Relaxed structures from a DFT study of these cases:
- a single Ir adatom on bare TiC(100)
- a 2-atom Ir cluster on bare TiC(100)
- a 3-atom Ir cluster on bare TiC(100)
- a 4-atom Ir cluster on bare TiC(100)
- a 5-atom Ir cluster on bare TiC(100)
- a 6-atom Ir cluster on bare TiC(100)

They can include metastable forms and reference structures, such as a clean host or a free molecule. Learned potentials proposed many of the starting structures, and made any amorphous part.

A slab (C52IrTi52), relaxed in r2SCAN+rVV10 with the first 52 atoms held:
105
Lattice="11.0156 0 0 0 11.0156 0 0 0 25" pbc="T T F"
C 0 0 2
Ti 2.118 0.424 2
C 4.237 0.847 2
Ti 6.355 1.271 2
C 8.474 1.695 2
Ti 10.592 2.118 2
C 1.695 2.542 2
Ti 3.813 2.966 2
C 5.932 3.389 2
Ti 8.05 3.813 2
C 10.168 4.237 2
Ti 1.271 4.66 2
C 3.389 5.084 2
Ti 5.508 5.508 2
C 7.626 5.932 2
Ti 9.745 6.355 2
C 0.847 6.779 2
Ti 2.966 7.202 2
C 5.084 7.626 2
Ti 7.202 8.05 2
C 9.321 8.474 2
Ti 0.424 8.897 2
C 2.542 9.321 2
Ti 4.66 9.745 2
C 6.779 10.168 2
Ti 8.897 10.592 2
Ti 0 0 4.16
C 2.118 0.424 4.16
Ti 4.237 0.847 4.16
C 6.355 1.271 4.16
Ti 8.474 1.695 4.16
C 10.592 2.118 4.16
Ti 1.695 2.542 4.16
C 3.813 2.966 4.16
Ti 5.932 3.389 4.16
C 8.05 3.813 4.16
Ti 10.168 4.237 4.16
C 1.271 4.66 4.16
Ti 3.389 5.084 4.16
C 5.508 5.508 4.16
Ti 7.626 5.932 4.16
C 9.745 6.355 4.16
Ti 0.847 6.779 4.16
C 2.966 7.202 4.16
Ti 5.084 7.626 4.16
C 7.202 8.05 4.16
Ti 9.321 8.474 4.16
C 0.424 8.897 4.16
Ti 2.542 9.321 4.16
C 4.66 9.745 4.16
Ti 6.779 10.168 4.16
C 8.897 10.592 4.16
C 0.006 0.001 6.317
Ti 2.129 0.416 6.307
C 4.244 0.836 6.341
Ti 6.358 1.286 6.285
C 8.482 1.71 6.31
Ti 10.599 2.124 6.288
C 1.696 2.539 6.314
Ti 3.809 2.961 6.289
C 5.931 3.389 6.313
Ti 8.054 3.818 6.289
C 10.167 4.24 6.314
Ti 1.264 4.655 6.288
C 3.381 5.069 6.31
Ti 5.505 5.493 6.285
C 7.619 5.943 6.341
Ti 9.734 6.363 6.307
C 0.841 6.778 6.317
Ti 2.947 7.195 6.287
C 5.079 7.62 6.306
Ti 7.187 8.062 6.319
C 9.314 8.478 6.342
Ti 0.424 8.897 6.294
C 2.549 9.316 6.342
Ti 4.676 9.733 6.319
C 6.784 10.174 6.306
Ti 8.916 10.6 6.287
Ti 0.008 0.017 8.394
Ti 4.234 0.882 8.419
Ti 8.502 1.736 8.386
Ti 1.687 2.538 8.394
Ti 5.931 3.389 8.394
Ti 10.176 4.24 8.394
Ti 3.361 5.043 8.386
Ti 7.629 5.896 8.42
Ti 0.839 6.762 8.394
Ti 4.982 7.478 8.376
Ti 9.358 8.484 8.424
Ti 2.505 9.311 8.424
Ti 6.881 10.316 8.376
C 2.124 0.419 8.499
C 6.384 1.312 8.487
C 10.605 2.128 8.498
C 3.811 2.944 8.504
C 8.052 3.834 8.504
C 1.258 4.651 8.498
C 5.479 5.467 8.487
C 9.739 6.36 8.499
C 2.933 7.157 8.485
C 0.424 8.897 8.521
C 8.93 10.637 8.485
C 7.192 8.065 8.718
C 4.671 9.73 8.717
Ir 5.932 8.897 10.074

A slab (C52IrTi52), relaxed in RPBE with the first 52 atoms held:
105
Lattice="11.0156 0 0 0 11.0156 0 0 0 25" pbc="T T F"
C 0 0 2
Ti 2.118 0.424 2
C 4.237 0.847 2
Ti 6.355 1.271 2
C 8.474 1.695 2
Ti 10.592 2.118 2
C 1.695 2.542 2
Ti 3.813 2.966 2
C 5.932 3.389 2
Ti 8.05 3.813 2
C 10.168 4.237 2
Ti 1.271 4.66 2
C 3.389 5.084 2
Ti 5.508 5.508 2
C 7.626 5.932 2
Ti 9.745 6.355 2
C 0.847 6.779 2
Ti 2.966 7.202 2
C 5.084 7.626 2
Ti 7.202 8.05 2
C 9.321 8.474 2
Ti 0.424 8.897 2
C 2.542 9.321 2
Ti 4.66 9.745 2
C 6.779 10.168 2
Ti 8.897 10.592 2
Ti 0 0 4.16
C 2.118 0.424 4.16
Ti 4.237 0.847 4.16
C 6.355 1.271 4.16
Ti 8.474 1.695 4.16
C 10.592 2.118 4.16
Ti 1.695 2.542 4.16
C 3.813 2.966 4.16
Ti 5.932 3.389 4.16
C 8.05 3.813 4.16
Ti 10.168 4.237 4.16
C 1.271 4.66 4.16
Ti 3.389 5.084 4.16
C 5.508 5.508 4.16
Ti 7.626 5.932 4.16
C 9.745 6.355 4.16
Ti 0.847 6.779 4.16
C 2.966 7.202 4.16
Ti 5.084 7.626 4.16
C 7.202 8.05 4.16
Ti 9.321 8.474 4.16
C 0.424 8.897 4.16
Ti 2.542 9.321 4.16
C 4.66 9.745 4.16
Ti 6.779 10.168 4.16
C 8.897 10.592 4.16
C 0.007 0.001 6.346
Ti 2.13 0.416 6.335
Ti 6.358 1.283 6.313
C 8.481 1.708 6.338
Ti 10.599 2.123 6.315
C 1.696 2.539 6.343
Ti 3.81 2.961 6.315
C 5.932 3.389 6.341
Ti 8.053 3.818 6.315
C 10.167 4.24 6.343
Ti 1.264 4.656 6.315
C 3.382 5.07 6.338
Ti 5.505 5.495 6.313
Ti 9.733 6.363 6.335
C 0.841 6.778 6.346
Ti 2.949 7.196 6.315
C 5.08 7.622 6.337
Ti 7.188 8.061 6.334
Ti 0.424 8.897 6.321
Ti 4.675 9.734 6.334
C 6.782 10.172 6.337
Ti 8.914 10.598 6.315
C 4.245 0.836 6.369
C 7.619 5.943 6.369
C 9.313 8.478 6.371
C 2.55 9.316 6.371
Ti 0.009 0.016 8.447
Ti 8.5 1.733 8.437
Ti 1.689 2.539 8.447
Ti 5.931 3.389 8.446
Ti 10.174 4.239 8.447
Ti 3.363 5.046 8.437
Ti 0.839 6.763 8.447
Ti 4.99 7.49 8.437
Ti 6.873 10.304 8.437
Ti 4.236 0.88 8.475
Ti 7.627 5.899 8.475
Ti 9.356 8.484 8.48
Ti 2.506 9.311 8.48
C 2.124 0.419 8.57
C 6.383 1.309 8.556
C 10.605 2.127 8.571
C 3.812 2.944 8.579
C 8.05 3.835 8.579
C 1.258 4.652 8.571
C 5.481 5.47 8.556
C 9.739 6.36 8.57
C 2.935 7.16 8.554
C 0.424 8.897 8.598
C 8.928 10.634 8.554
C 7.191 8.065 8.83
C 4.672 9.729 8.83
Ir 5.931 8.897 10.208

A slab (C52IrTi52), relaxed in PBEsol with the first 52 atoms held:
105
Lattice="11.0156 0 0 0 11.0156 0 0 0 25" pbc="T T F"
C 0 0 2
Ti 2.118 0.424 2
C 4.237 0.847 2
Ti 6.355 1.271 2
C 8.474 1.695 2
Ti 10.592 2.118 2
C 1.695 2.542 2
Ti 3.813 2.966 2
C 5.932 3.389 2
Ti 8.05 3.813 2
C 10.168 4.237 2
Ti 1.271 4.66 2
C 3.389 5.084 2
Ti 5.508 5.508 2
C 7.626 5.932 2
Ti 9.745 6.355 2
C 0.847 6.779 2
Ti 2.966 7.202 2
C 5.084 7.626 2
Ti 7.202 8.05 2
C 9.321 8.474 2
Ti 0.424 8.897 2
C 2.542 9.321 2
Ti 4.66 9.745 2
C 6.779 10.168 2
Ti 8.897 10.592 2
Ti 0 0 4.16
C 2.118 0.424 4.16
Ti 4.237 0.847 4.16
C 6.355 1.271 4.16
Ti 8.474 1.695 4.16
C 10.592 2.118 4.16
Ti 1.695 2.542 4.16
C 3.813 2.966 4.16
Ti 5.932 3.389 4.16
C 8.05 3.813 4.16
Ti 10.168 4.237 4.16
C 1.271 4.66 4.16
Ti 3.389 5.084 4.16
C 5.508 5.508 4.16
Ti 7.626 5.932 4.16
C 9.745 6.355 4.16
Ti 0.847 6.779 4.16
C 2.966 7.202 4.16
Ti 5.084 7.626 4.16
C 7.202 8.05 4.16
Ti 9.321 8.474 4.16
C 0.424 8.897 4.16
Ti 2.542 9.321 4.16
C 4.66 9.745 4.16
Ti 6.779 10.168 4.16
C 8.897 10.592 4.16
C 0.008 0.002 6.291
Ti 2.13 0.416 6.285
C 4.245 0.837 6.313
Ti 6.359 1.288 6.262
C 8.483 1.71 6.284
Ti 10.6 2.124 6.267
C 1.696 2.539 6.289
Ti 3.809 2.961 6.267
C 5.932 3.389 6.288
Ti 8.054 3.818 6.267
C 10.167 4.24 6.289
Ti 1.263 4.655 6.267
C 3.38 5.069 6.284
Ti 5.504 5.491 6.262
C 7.618 5.942 6.313
Ti 9.733 6.363 6.284
C 0.839 6.777 6.291
Ti 2.945 7.193 6.264
C 5.078 7.619 6.28
Ti 7.188 8.061 6.299
C 9.314 8.479 6.315
Ti 0.424 8.897 6.272
C 2.549 9.315 6.315
Ti 4.675 9.734 6.299
C 6.785 10.175 6.28
Ti 8.918 10.601 6.264
Ti 8.504 1.737 8.341
Ti 1.689 2.538 8.35
Ti 5.931 3.389 8.35
Ti 10.174 4.241 8.35
Ti 3.359 5.042 8.341
Ti 4.978 7.474 8.331
Ti 6.884 10.32 8.331
Ti 0.011 0.017 8.351
Ti 4.237 0.881 8.375
C 6.386 1.315 8.449
C 5.477 5.464 8.449
Ti 7.626 5.897 8.375
Ti 0.836 6.762 8.351
C 2.929 7.155 8.448
Ti 9.357 8.486 8.378
Ti 2.506 9.309 8.378
C 8.934 10.64 8.448
C 2.126 0.418 8.464
C 10.606 2.128 8.461
C 3.812 2.943 8.466
C 8.051 3.836 8.466
C 1.257 4.651 8.461
C 9.737 6.361 8.464
C 0.424 8.897 8.481
C 7.185 8.069 8.673
C 4.678 9.725 8.672
Ir 5.931 8.897 10.019

A slab (C52Ir2Ti52), relaxed in r2SCAN+rVV10 with the first 52 atoms held:
106
Lattice="11.0156 0 0 0 11.0156 0 0 0 25" pbc="T T F"
C 0 0 2
Ti 2.118 0.424 2
C 4.237 0.847 2
Ti 6.355 1.271 2
C 8.474 1.695 2
Ti 10.592 2.118 2
C 1.695 2.542 2
Ti 3.813 2.966 2
C 5.932 3.389 2
Ti 8.05 3.813 2
C 10.168 4.237 2
Ti 1.271 4.66 2
C 3.389 5.084 2
Ti 5.508 5.508 2
C 7.626 5.932 2
Ti 9.745 6.355 2
C 0.847 6.779 2
Ti 2.966 7.202 2
C 5.084 7.626 2
Ti 7.202 8.05 2
C 9.321 8.474 2
Ti 0.424 8.897 2
C 2.542 9.321 2
Ti 4.66 9.745 2
C 6.779 10.168 2
Ti 8.897 10.592 2
Ti 0 0 4.16
C 2.118 0.424 4.16
Ti 4.237 0.847 4.16
C 6.355 1.271 4.16
Ti 8.474 1.695 4.16
C 10.592 2.118 4.16
Ti 1.695 2.542 4.16
C 3.813 2.966 4.16
Ti 5.932 3.389 4.16
C 8.05 3.813 4.16
Ti 10.168 4.237 4.16
C 1.271 4.66 4.16
Ti 3.389 5.084 4.16
C 5.508 5.508 4.16
Ti 7.626 5.932 4.16
C 9.745 6.355 4.16
Ti 0.847 6.779 4.16
C 2.966 7.202 4.16
Ti 5.084 7.626 4.16
C 7.202 8.05 4.16
Ti 9.321 8.474 4.16
C 0.424 8.897 4.16
Ti 2.542 9.321 4.16
C 4.66 9.745 4.16
Ti 6.779 10.168 4.16
C 8.897 10.592 4.16
Ti 2.131 0.435 6.288
C 4.249 0.858 6.311
Ti 6.367 1.271 6.295
C 8.478 1.687 6.33
Ti 10.591 2.128 6.279
C 1.702 2.553 6.308
Ti 3.821 2.974 6.286
C 5.932 3.389 6.313
Ti 8.043 3.804 6.287
C 10.162 4.226 6.308
Ti 1.272 4.651 6.279
C 3.385 5.092 6.33
Ti 5.496 5.508 6.295
C 7.614 5.921 6.311
Ti 9.732 6.344 6.288
C 0.84 6.784 6.324
Ti 2.944 7.218 6.341
C 5.077 7.63 6.335
Ti 7.185 8.042 6.287
C 9.323 8.467 6.326
Ti 0.424 8.897 6.306
C 2.54 9.327 6.325
Ti 4.677 9.752 6.287
C 6.786 10.165 6.335
Ti 8.919 10.576 6.341
C 0.007 11.01 6.324
Ti 0.05 0.164 8.411
Ti 4.269 0.892 8.384
Ti 8.465 1.701 8.41
Ti 1.723 2.572 8.385
Ti 5.932 3.389 8.393
Ti 10.14 4.207 8.385
Ti 3.399 5.077 8.41
Ti 7.594 5.887 8.384
Ti 0.797 6.615 8.411
Ti 5.087 7.617 8.415
Ti 9.182 8.361 8.418
Ti 2.68 9.433 8.418
Ti 6.776 10.177 8.415
C 2.156 0.476 8.481
C 6.365 1.279 8.497
C 10.61 2.146 8.491
C 3.825 2.98 8.498
C 8.038 3.799 8.498
C 1.253 4.633 8.491
C 5.498 5.5 8.497
C 9.707 6.303 8.481
C 7.174 8.014 8.501
C 4.689 9.781 8.5
C 2.963 7.202 8.604
C 8.899 10.592 8.604
C 0.424 8.897 8.818
Ir 1.541 8.151 10.181
Ir 10.322 9.643 10.181

A slab (C52Ir2Ti52, net moment 1.1 μB), relaxed in r2SCAN+rVV10 with the first 52 atoms held:
106
Lattice="11.0156 0 0 0 11.0156 0 0 0 25" pbc="T T F"
C 0 0 2
Ti 2.118 0.424 2
C 4.237 0.847 2
Ti 6.355 1.271 2
C 8.474 1.695 2
Ti 10.592 2.118 2
C 1.695 2.542 2
Ti 3.813 2.966 2
C 5.932 3.389 2
Ti 8.05 3.813 2
C 10.168 4.237 2
Ti 1.271 4.66 2
C 3.389 5.084 2
Ti 5.508 5.508 2
C 7.626 5.932 2
Ti 9.745 6.355 2
C 0.847 6.779 2
Ti 2.966 7.202 2
C 5.084 7.626 2
Ti 7.202 8.05 2
C 9.321 8.474 2
Ti 0.424 8.897 2
C 2.542 9.321 2
Ti 4.66 9.745 2
C 6.779 10.168 2
Ti 8.897 10.592 2
Ti 0 0 4.16
C 2.118 0.424 4.16
Ti 4.237 0.847 4.16
C 6.355 1.271 4.16
Ti 8.474 1.695 4.16
C 10.592 2.118 4.16
Ti 1.695 2.542 4.16
C 3.813 2.966 4.16
Ti 5.932 3.389 4.16
C 8.05 3.813 4.16
Ti 10.168 4.237 4.16
C 1.271 4.66 4.16
Ti 3.389 5.084 4.16
C 5.508 5.508 4.16
Ti 7.626 5.932 4.16
C 9.745 6.355 4.16
Ti 0.847 6.779 4.16
C 2.966 7.202 4.16
Ti 5.084 7.626 4.16
C 7.202 8.05 4.16
Ti 9.321 8.474 4.16
C 0.424 8.897 4.16
Ti 2.542 9.321 4.16
C 4.66 9.745 4.16
Ti 6.779 10.168 4.16
C 8.897 10.592 4.16
Ti 2.118 0.421 6.287
C 4.234 0.847 6.33
Ti 6.358 1.276 6.327
C 8.484 1.688 6.324
Ti 10.594 2.116 6.296
C 1.695 2.542 6.315
Ti 3.811 2.969 6.296
C 5.921 3.396 6.324
Ti 8.047 3.808 6.327
C 10.171 4.237 6.33
Ti 1.272 4.663 6.287
C 3.383 5.087 6.313
Ti 5.504 5.509 6.297
C 7.623 5.938 6.333
Ti 9.745 6.357 6.298
C 0.845 6.779 6.314
Ti 2.963 7.205 6.287
C 5.079 7.629 6.316
Ti 7.202 8.05 6.288
C 9.326 8.471 6.316
Ti 0.426 8.895 6.288
C 2.544 9.32 6.314
Ti 4.659 9.743 6.298
C 6.782 10.162 6.333
Ti 8.901 10.59 6.297
C 0.007 11.013 6.313
Ti 4.171 0.829 8.411
Ti 1.695 2.542 8.393
Ti 10.234 4.255 8.411
Ti 3.365 5.102 8.388
Ti 7.617 5.995 8.413
Ti 0.851 6.791 8.393
Ti 5.061 7.622 8.394
Ti 9.344 8.477 8.394
Ti 2.539 9.309 8.393
Ti 6.788 10.104 8.413
Ti 0.025 10.998 8.388
C 2.129 0.418 8.492
C 6.338 1.242 8.452
Ti 8.566 1.634 8.45
C 10.624 2.093 8.494
C 3.781 2.991 8.494
Ti 5.838 3.45 8.45
C 8.067 3.842 8.452
C 1.261 4.666 8.492
C 5.469 5.529 8.493
C 9.751 6.364 8.514
C 2.956 7.209 8.495
C 7.202 8.05 8.495
C 0.433 8.891 8.495
C 4.654 9.735 8.514
C 8.936 10.57 8.493
Ir 6.512 1.51 10.281
Ir 7.891 3.573 10.282

A slab (C52Ir2Ti52, net moment 1.2 μB), relaxed in r2SCAN+rVV10 with the first 52 atoms held:
106
Lattice="11.0156 0 0 0 11.0156 0 0 0 25" pbc="T T F"
C 0 0 2
Ti 2.118 0.424 2
C 4.237 0.847 2
Ti 6.355 1.271 2
C 8.474 1.695 2
Ti 10.592 2.118 2
C 1.695 2.542 2
Ti 3.813 2.966 2
C 5.932 3.389 2
Ti 8.05 3.813 2
C 10.168 4.237 2
Ti 1.271 4.66 2
C 3.389 5.084 2
Ti 5.508 5.508 2
C 7.626 5.932 2
Ti 9.745 6.355 2
C 0.847 6.779 2
Ti 2.966 7.202 2
C 5.084 7.626 2
Ti 7.202 8.05 2
C 9.321 8.474 2
Ti 0.424 8.897 2
C 2.542 9.321 2
Ti 4.66 9.745 2
C 6.779 10.168 2
Ti 8.897 10.592 2
Ti 0 0 4.16
C 2.118 0.424 4.16
Ti 4.237 0.847 4.16
C 6.355 1.271 4.16
Ti 8.474 1.695 4.16
C 10.592 2.118 4.16
Ti 1.695 2.542 4.16
C 3.813 2.966 4.16
Ti 5.932 3.389 4.16
C 8.05 3.813 4.16
Ti 10.168 4.237 4.16
C 1.271 4.66 4.16
Ti 3.389 5.084 4.16
C 5.508 5.508 4.16
Ti 7.626 5.932 4.16
C 9.745 6.355 4.16
Ti 0.847 6.779 4.16
C 2.966 7.202 4.16
Ti 5.084 7.626 4.16
C 7.202 8.05 4.16
Ti 9.321 8.474 4.16
C 0.424 8.897 4.16
Ti 2.542 9.321 4.16
C 4.66 9.745 4.16
Ti 6.779 10.168 4.16
C 8.897 10.592 4.16
C 0.007 0.001 6.318
Ti 2.131 0.415 6.309
C 4.244 0.835 6.341
Ti 6.359 1.289 6.284
C 8.483 1.71 6.31
Ti 10.601 2.124 6.289
C 1.696 2.537 6.316
Ti 3.808 2.96 6.289
C 5.932 3.389 6.312
Ti 8.055 3.819 6.289
C 10.167 4.242 6.316
Ti 1.262 4.655 6.289
C 3.38 5.068 6.31
Ti 5.504 5.489 6.284
C 7.619 5.943 6.342
Ti 9.732 6.364 6.309
C 0.84 6.778 6.318
Ti 2.943 7.193 6.286
C 5.083 7.627 6.312
Ti 7.19 8.06 6.309
C 9.314 8.479 6.344
Ti 0.424 8.897 6.295
C 2.549 9.316 6.344
Ti 4.673 9.735 6.309
C 6.78 10.167 6.312
Ti 8.92 10.602 6.286
Ti 0.014 0.015 8.397
Ti 4.244 0.88 8.424
Ti 8.507 1.741 8.384
Ti 1.69 2.535 8.396
Ti 5.931 3.389 8.394
Ti 10.173 4.244 8.396
Ti 3.356 5.038 8.384
Ti 7.619 5.899 8.424
Ti 0.834 6.764 8.397
Ti 4.971 7.463 8.378
Ti 9.354 8.495 8.429
Ti 2.509 9.3 8.429
Ti 6.892 10.331 8.378
C 2.131 0.416 8.507
C 6.383 1.319 8.482
C 10.605 2.129 8.497
C 3.812 2.942 8.502
C 8.051 3.837 8.502
C 1.258 4.65 8.497
C 5.48 5.46 8.482
C 9.732 6.363 8.507
C 2.924 7.157 8.483
C 0.424 8.897 8.515
C 8.939 10.637 8.483
C 7.156 8.085 8.714
C 4.707 9.709 8.714
Ir 5.931 8.898 10.122
Ir 5.93 8.901 12.405

A slab (C52Ir2Ti52), relaxed in r2SCAN+rVV10 with the first 52 atoms held:
106
Lattice="11.0156 0 0 0 11.0156 0 0 0 25" pbc="T T F"
C 0 0 2
Ti 2.118 0.424 2
C 4.237 0.847 2
Ti 6.355 1.271 2
C 8.474 1.695 2
Ti 10.592 2.118 2
C 1.695 2.542 2
Ti 3.813 2.966 2
C 5.932 3.389 2
Ti 8.05 3.813 2
C 10.168 4.237 2
Ti 1.271 4.66 2
C 3.389 5.084 2
Ti 5.508 5.508 2
C 7.626 5.932 2
Ti 9.745 6.355 2
C 0.847 6.779 2
Ti 2.966 7.202 2
C 5.084 7.626 2
Ti 7.202 8.05 2
C 9.321 8.474 2
Ti 0.424 8.897 2
C 2.542 9.321 2
Ti 4.66 9.745 2
C 6.779 10.168 2
Ti 8.897 10.592 2
Ti 0 0 4.16
C 2.118 0.424 4.16
Ti 4.237 0.847 4.16
C 6.355 1.271 4.16
Ti 8.474 1.695 4.16
C 10.592 2.118 4.16
Ti 1.695 2.542 4.16
C 3.813 2.966 4.16
Ti 5.932 3.389 4.16
C 8.05 3.813 4.16
Ti 10.168 4.237 4.16
C 1.271 4.66 4.16
Ti 3.389 5.084 4.16
C 5.508 5.508 4.16
Ti 7.626 5.932 4.16
C 9.745 6.355 4.16
Ti 0.847 6.779 4.16
C 2.966 7.202 4.16
Ti 5.084 7.626 4.16
C 7.202 8.05 4.16
Ti 9.321 8.474 4.16
C 0.424 8.897 4.16
Ti 2.542 9.321 4.16
C 4.66 9.745 4.16
Ti 6.779 10.168 4.16
C 8.897 10.592 4.16
Ti 8.898 10.597 6.21
Ti 2.133 0.422 6.289
C 4.242 0.842 6.345
Ti 6.362 1.263 6.326
C 8.477 1.69 6.33
Ti 10.591 2.108 6.324
C 1.69 2.536 6.345
Ti 3.813 2.963 6.299
C 5.923 3.39 6.33
Ti 8.043 3.851 6.271
C 10.169 4.247 6.332
Ti 1.271 4.658 6.296
C 3.384 5.079 6.312
Ti 5.498 5.513 6.28
C 7.625 5.938 6.312
Ti 9.749 6.364 6.286
C 0.847 6.778 6.314
Ti 2.963 7.193 6.28
C 5.081 7.615 6.308
Ti 7.209 8.053 6.3
Ti 0.419 8.894 6.301
C 2.551 9.312 6.312
Ti 4.65 9.734 6.281
C 6.798 10.172 6.342
C 11.004 11.011 6.348
C 9.318 8.496 6.36
Ti 4.212 0.829 8.427
Ti 8.425 1.954 8.391
Ti 1.73 2.557 8.428
Ti 5.882 3.457 8.398
Ti 10.187 4.322 8.4
Ti 3.376 5.085 8.39
Ti 7.608 5.946 8.39
Ti 0.87 6.774 8.389
Ti 5.061 7.576 8.38
Ti 2.579 9.266 8.383
Ti 6.655 10.012 8.428
Ti 0.184 10.914 8.435
C 2.154 0.393 8.499
C 3.792 2.97 8.508
C 8.031 3.892 8.482
C 1.273 4.67 8.503
C 5.493 5.514 8.499
C 9.741 6.395 8.515
C 2.962 7.188 8.494
C 7.189 8.033 8.497
Ti 9.338 8.395 8.459
C 0.449 8.876 8.501
C 4.659 9.704 8.492
C 6.341 1.334 8.637
C 10.588 2.189 8.648
C 8.901 10.59 9.537
Ir 7.359 0.564 10.184
Ir 9.945 1.079 10.185

A slab (C52Ir2Ti52), relaxed in RPBE with the first 52 atoms held:
106
Lattice="11.0156 0 0 0 11.0156 0 0 0 25" pbc="T T F"
C 0 0 2
Ti 2.118 0.424 2
C 4.237 0.847 2
Ti 6.355 1.271 2
C 8.474 1.695 2
Ti 10.592 2.118 2
C 1.695 2.542 2
Ti 3.813 2.966 2
C 5.932 3.389 2
Ti 8.05 3.813 2
C 10.168 4.237 2
Ti 1.271 4.66 2
C 3.389 5.084 2
Ti 5.508 5.508 2
C 7.626 5.932 2
Ti 9.745 6.355 2
C 0.847 6.779 2
Ti 2.966 7.202 2
C 5.084 7.626 2
Ti 7.202 8.05 2
C 9.321 8.474 2
Ti 0.424 8.897 2
C 2.542 9.321 2
Ti 4.66 9.745 2
C 6.779 10.168 2
Ti 8.897 10.592 2
Ti 0 0 4.16
C 2.118 0.424 4.16
Ti 4.237 0.847 4.16
C 6.355 1.271 4.16
Ti 8.474 1.695 4.16
C 10.592 2.118 4.16
Ti 1.695 2.542 4.16
C 3.813 2.966 4.16
Ti 5.932 3.389 4.16
C 8.05 3.813 4.16
Ti 10.168 4.237 4.16
C 1.271 4.66 4.16
Ti 3.389 5.084 4.16
C 5.508 5.508 4.16
Ti 7.626 5.932 4.16
C 9.745 6.355 4.16
Ti 0.847 6.779 4.16
C 2.966 7.202 4.16
Ti 5.084 7.626 4.16
C 7.202 8.05 4.16
Ti 9.321 8.474 4.16
C 0.424 8.897 4.16
Ti 2.542 9.321 4.16
C 4.66 9.745 4.16
Ti 6.779 10.168 4.16
C 8.897 10.592 4.16
Ti 0.424 8.897 6.245
Ti 2.128 0.431 6.319
C 4.247 0.857 6.34
Ti 6.368 1.27 6.323
Ti 10.591 2.126 6.306
C 1.701 2.552 6.338
Ti 3.82 2.973 6.31
C 5.931 3.389 6.34
Ti 8.043 3.806 6.31
C 10.162 4.227 6.338
Ti 1.272 4.652 6.306
Ti 5.495 5.509 6.323
C 7.617 5.922 6.34
Ti 9.735 6.348 6.319
Ti 7.188 8.043 6.313
Ti 4.675 9.752 6.313
C 8.48 1.685 6.363
C 3.383 5.094 6.363
C 0.839 6.792 6.367
Ti 2.942 7.22 6.364
C 5.075 7.629 6.368
C 9.331 8.471 6.369
C 2.532 9.324 6.369
C 6.788 10.165 6.368
Ti 8.921 10.575 6.364
C 0.008 11.002 6.367
Ti 4.268 0.895 8.435
Ti 1.723 2.575 8.433
Ti 5.931 3.389 8.442
Ti 10.14 4.204 8.433
Ti 7.595 5.884 8.435
Ti 0.063 0.163 8.479
Ti 8.463 1.716 8.466
Ti 3.4 5.063 8.465
Ti 0.784 6.616 8.479
Ti 5.103 7.618 8.469
Ti 9.185 8.354 8.486
Ti 2.679 9.441 8.486
Ti 6.76 10.177 8.469
C 2.15 0.467 8.557
C 6.363 1.278 8.567
C 10.616 2.133 8.563
C 3.822 2.982 8.574
C 8.041 3.797 8.574
C 1.247 4.646 8.563
C 5.5 5.5 8.566
C 9.713 6.312 8.557
C 7.185 8.015 8.576
C 4.678 9.779 8.576
C 2.963 7.205 8.738
C 8.9 10.59 8.738
C 0.422 8.895 9.546
Ir 1.847 7.948 10.347
Ir 10.017 9.847 10.347

A slab (C52Ir2Ti52), relaxed in PBEsol with the first 52 atoms held:
106
Lattice="11.0156 0 0 0 11.0156 0 0 0 25" pbc="T T F"
C 0 0 2
Ti 2.118 0.424 2
C 4.237 0.847 2
Ti 6.355 1.271 2
C 8.474 1.695 2
Ti 10.592 2.118 2
C 1.695 2.542 2
Ti 3.813 2.966 2
C 5.932 3.389 2
Ti 8.05 3.813 2
C 10.168 4.237 2
Ti 1.271 4.66 2
C 3.389 5.084 2
Ti 5.508 5.508 2
C 7.626 5.932 2
Ti 9.745 6.355 2
C 0.847 6.779 2
Ti 2.966 7.202 2
C 5.084 7.626 2
Ti 7.202 8.05 2
C 9.321 8.474 2
Ti 0.424 8.897 2
C 2.542 9.321 2
Ti 4.66 9.745 2
C 6.779 10.168 2
Ti 8.897 10.592 2
Ti 0 0 4.16
C 2.118 0.424 4.16
Ti 4.237 0.847 4.16
C 6.355 1.271 4.16
Ti 8.474 1.695 4.16
C 10.592 2.118 4.16
Ti 1.695 2.542 4.16
C 3.813 2.966 4.16
Ti 5.932 3.389 4.16
C 8.05 3.813 4.16
Ti 10.168 4.237 4.16
C 1.271 4.66 4.16
Ti 3.389 5.084 4.16
C 5.508 5.508 4.16
Ti 7.626 5.932 4.16
C 9.745 6.355 4.16
Ti 0.847 6.779 4.16
C 2.966 7.202 4.16
Ti 5.084 7.626 4.16
C 7.202 8.05 4.16
Ti 9.321 8.474 4.16
C 0.424 8.897 4.16
Ti 2.542 9.321 4.16
C 4.66 9.745 4.16
Ti 6.779 10.168 4.16
C 8.897 10.592 4.16
Ti 2.135 0.44 6.262
C 4.252 0.859 6.284
Ti 6.37 1.271 6.274
C 8.481 1.686 6.305
Ti 10.592 2.129 6.256
C 1.703 2.553 6.282
Ti 3.821 2.975 6.265
C 5.932 3.389 6.287
Ti 8.042 3.804 6.265
C 10.16 4.226 6.282
Ti 1.271 4.649 6.256
C 3.382 5.093 6.305
Ti 5.493 5.508 6.274
C 7.611 5.92 6.284
Ti 9.728 6.339 6.262
C 0.837 6.781 6.295
Ti 2.944 7.218 6.319
C 5.074 7.63 6.309
Ti 7.183 8.041 6.264
C 9.321 8.465 6.297
Ti 0.424 8.897 6.292
C 2.542 9.33 6.297
Ti 4.68 9.754 6.264
C 6.789 10.165 6.309
Ti 8.919 10.577 6.319
C 0.01 11.013 6.295
Ti 4.273 0.892 8.341
Ti 1.723 2.572 8.34
Ti 5.931 3.389 8.349
Ti 10.14 4.207 8.34
Ti 7.59 5.887 8.341
Ti 0.062 0.166 8.359
C 2.163 0.483 8.44
Ti 8.472 1.703 8.369
Ti 3.391 5.076 8.369
C 9.7 6.295 8.44
Ti 0.786 6.613 8.359
Ti 5.085 7.621 8.372
Ti 9.182 8.352 8.366
Ti 2.681 9.443 8.366
Ti 6.778 10.174 8.372
C 6.37 1.277 8.463
C 10.613 2.149 8.45
C 3.827 2.984 8.46
C 8.036 3.795 8.46
C 1.25 4.63 8.45
C 5.493 5.502 8.462
C 7.168 8.009 8.459
C 4.695 9.786 8.459
C 2.946 7.213 8.586
C 8.917 10.582 8.586
C 0.424 8.897 8.765
Ir 1.56 8.139 10.109
Ir 10.303 9.655 10.109
